Relaxed structures from a DFT study of the aqueous equilibrium [Pt(OH)6]²⁻ + Cl⁻ + H⁺ ⇌ [PtCl(OH)5]²⁻ + H2O

They can include metastable forms and fragments. Learned potentials proposed many of the starting structures.

A dissolved species (1 Cl, 5 H, 5 O and 1 Pt atoms, charge -2, singlet), relaxed in B3LYP-D4 in a continuum of water:
12
pbc="F F F"
Pt -0.104 -0.063 0.072
Cl -0.593 -2.099 1.203
O 0.858 -1.058 -1.407
O 0.236 1.653 -0.91
O -1.867 -0.192 -0.93
O -1.015 0.994 1.55
O 1.665 0.199 1.022
H 2.298 -0.321 0.504
H 1.05 -0.37 -2.064
H 1.087 1.957 -0.555
H -2.264 -1.035 -0.663
H -1.352 0.336 2.177

A dissolved species (1 Cl, 5 H, 5 O and 1 Pt atoms, charge -2, singlet), relaxed in B3LYP-D4 in a continuum of water:
12
pbc="F F F"
Pt 0.162 -0.024 -0.085
Cl 2.533 -0.017 -0.35
O -0.088 -0.936 -1.88
O -1.822 -0.079 0.218
O 0.358 0.947 1.684
O 0.268 -1.839 0.817
O -0.089 1.754 -1.021
H 1.212 -2.044 0.892
H 0.064 -1.877 -1.702
H 0.101 2.421 -0.343
H -0.55 0.989 2.024
H -2.149 0.703 -0.255

A dissolved species (1 Cl, 5 H, 5 O and 1 Pt atoms, charge -2, singlet), relaxed in B3LYP-D4 in a continuum of water:
12
pbc="F F F"
Pt 0.052 -0.035 0.171
Cl -0.352 -0.416 2.49
O 2.059 0.013 0.475
O 0.155 -2.023 -0.205
O -1.928 -0.063 -0.262
O 0.402 0.309 -1.776
O -0.042 1.969 0.484
H 2.237 0.902 0.818
H -0.489 0.341 -2.161
H -0.293 2.077 1.414
H -2.16 -1.004 -0.297
H 0.359 -2.07 -1.152

A dissolved species (1 Cl, 5 H, 5 O and 1 Pt atoms, charge -2, singlet), relaxed in B3LYP-D4 in a continuum of water:
12
pbc="F F F"
Pt -0.019 0.25 0.199
Cl -0.665 2.084 1.582
O -1.961 -0.065 -0.29
O 0.241 1.529 -1.356
O 0.483 -1.266 -1.018
O 1.932 0.48 0.71
O -0.196 -1.08 1.717
H -1.922 -0.79 -0.933
H 2.25 1.207 0.152
H 0.486 0.963 -2.105
H -1.145 -1.274 1.767
H 0.516 -2.036 -0.427

A dissolved species (1 Cl, 5 H, 5 O and 1 Pt atoms, charge -2, singlet), relaxed in B3LYP-D4 in a continuum of water:
12
pbc="F F F"
Pt 0.096 -0.002 0.044
Cl -0.281 2.095 -1.006
O 0.917 0.884 1.677
O -0.742 -0.995 -1.514
O -1.694 0.001 0.989
O 0.481 -1.78 0.895
O 1.93 -0.11 -0.826
H 0.89 1.838 1.504
H -0.985 -0.318 -2.163
H -2.319 -0.347 0.334
H -0.32 -1.967 1.411
H 2.027 0.702 -1.347

A dissolved species (1 Cl, 5 H, 5 O and 1 Pt atoms, charge -2, singlet), relaxed in B3LYP-D4 in a continuum of water:
12
pbc="F F F"
Pt -0.082 -0.004 -0.026
Cl -0.485 1.492 -1.836
O 0.534 -1.423 -1.339
O 0.352 -1.298 1.449
O -0.73 1.301 1.38
O -1.961 -0.761 -0.101
O 1.797 0.741 0.164
H -1.909 -1.48 -0.749
H 0.485 -1.015 -2.217
H 0.075 -0.829 2.253
H 0.032 1.873 1.56
H 1.892 1.403 -0.537

A dissolved species (1 Cl, 5 H, 5 O and 1 Pt atoms, charge -2, singlet), relaxed in B3LYP-D4 in a continuum of water:
12
pbc="F F F"
Pt 0.018 -0.072 -0.035
Cl 1.548 0.409 -1.792
O -1.569 0.073 -1.289
O 1.531 -0.24 1.306
O -1.271 -0.494 1.448
O -0.175 1.889 0.437
O 0.13 -2.062 -0.416
H 0.601 2.09 0.983
H -0.497 -2.207 -1.142
H 2.348 -0.144 0.793
H -1.212 0.383 -2.135
H -1.452 0.375 1.841

A dissolved species (1 Cl, 5 H, 5 O and 1 Pt atoms, charge -2, singlet), relaxed in B3LYP-D4 in a continuum of water:
12
pbc="F F F"
Pt 0.133 -0.08 0.059
Cl 1.555 0.333 -1.804
O -1.508 -0.031 -1.13
O 1.704 -0.149 1.344
O -1.08 -0.446 1.62
O -0.062 1.898 0.457
O 0.307 -2.086 -0.2
H -0.746 2.21 -0.155
H -0.307 -2.3 -0.92
H 2.49 0.043 0.811
H -1.185 0.164 -2.023
H -1.3 0.444 1.941

A dissolved species with 12 outer waters (1 Cl, 29 H, 17 O and 1 Pt atoms, charge -2, singlet), relaxed in B3LYP-D4 in a continuum of water:
48
pbc="F F F"
Pt 0.366 0.631 -0.267
Cl 2.264 1.023 -1.629
O -0.549 -0.387 -1.757
O -1.215 0.276 0.935
O 1.236 1.698 1.226
O 1.146 -1.107 0.436
O -0.513 2.326 -0.952
H 2.11 -1.099 0.288
H -0.495 -1.334 -1.535
H 0.051 3.072 -0.676
H 0.548 1.782 1.906
H -1.929 0.888 0.658
O 0.044 0.07 -4.322
H -0.104 -0.148 -3.358
H -0.596 -0.479 -4.8
O 1.153 -1.537 3.113
H 0.419 -0.969 3.434
H 1.107 -1.421 2.127
O -1.243 2.492 -3.569
H -0.939 2.461 -2.624
H -0.784 1.728 -3.978
O 0.604 -5.674 -0.088
H 0.843 -5.705 0.85
H 0.298 -4.743 -0.237
O -2.383 -2.143 0.894
H -1.947 -1.245 0.914
H -2.361 -2.452 1.812
O -0.249 -3.123 -0.578
H -1.075 -2.939 -0.074
H 0.385 -2.454 -0.193
O 4.126 -0.757 0.384
H 3.865 -0.106 -0.293
H 3.885 -0.321 1.238
O -0.947 0.263 3.605
H -1.082 0.304 2.618
H -1.772 -0.1 3.96
O -3.074 2.162 -0.185
H -2.148 2.417 -0.442
H -3.311 1.55 -0.915
O -3.037 0.446 -2.44
H -2.722 1.191 -2.989
H -2.178 0.059 -2.122
O 1.467 4.182 0.241
H 1.043 4.785 0.87
H 1.458 3.294 0.693
O 3.148 0.454 2.676
H 2.494 0.967 2.128
H 2.591 -0.28 3.015

A dissolved species with 12 outer waters (1 Cl, 29 H, 17 O and 1 Pt atoms, charge -2, singlet), relaxed in B3LYP-D4 in a continuum of water:
48
pbc="F F F"
Pt 0.437 -0.123 -0.032
Cl 2.544 -0.637 -1.001
O -0.53 -1.158 -1.477
O -1.347 0.287 0.81
O 1.388 0.958 1.402
O 0.473 -1.76 1.17
O 0.283 1.519 -1.213
H 1.389 -2.102 1.214
H -0.691 -2.057 -1.131
H 0.826 2.216 -0.796
H 0.717 1.178 2.075
H -1.792 0.922 0.218
O 0.008 -1.433 3.789
H 0.883 -1.464 4.202
H 0.186 -1.546 2.811
O -0.92 1.136 3.285
H -0.599 0.276 3.645
H -1.194 0.886 2.356
O 2.104 3.26 0.293
H 2.972 3.135 -0.118
H 1.925 2.406 0.782
O 1.259 1.528 -3.692
H 0.905 1.514 -2.755
H 0.697 2.162 -4.162
O 3.312 -0.211 2.822
H 2.579 0.221 2.293
H 2.978 -0.246 3.731
O -2.922 -0.335 -2.43
H -2.759 -0.387 -3.397
H -2.064 -0.644 -2.031
O -2.34 2.159 -1.341
H -1.355 2.034 -1.347
H -2.665 1.349 -1.799
O 3.248 -2.606 1.485
H 3.338 -1.799 2.051
H 3.363 -2.255 0.584
O 0.33 -1.065 -4.025
H 0.067 -1.169 -3.069
H 0.729 -0.164 -4.038
O -0.972 -3.662 0.02
H -1.878 -3.58 0.351
H -0.444 -2.996 0.546
O -2.119 -0.621 -5.125
H -2.071 0.225 -5.594
H -1.196 -0.781 -4.79
O -3.018 2.115 4.734
H -2.275 1.736 4.199
H -3.789 1.58 4.496
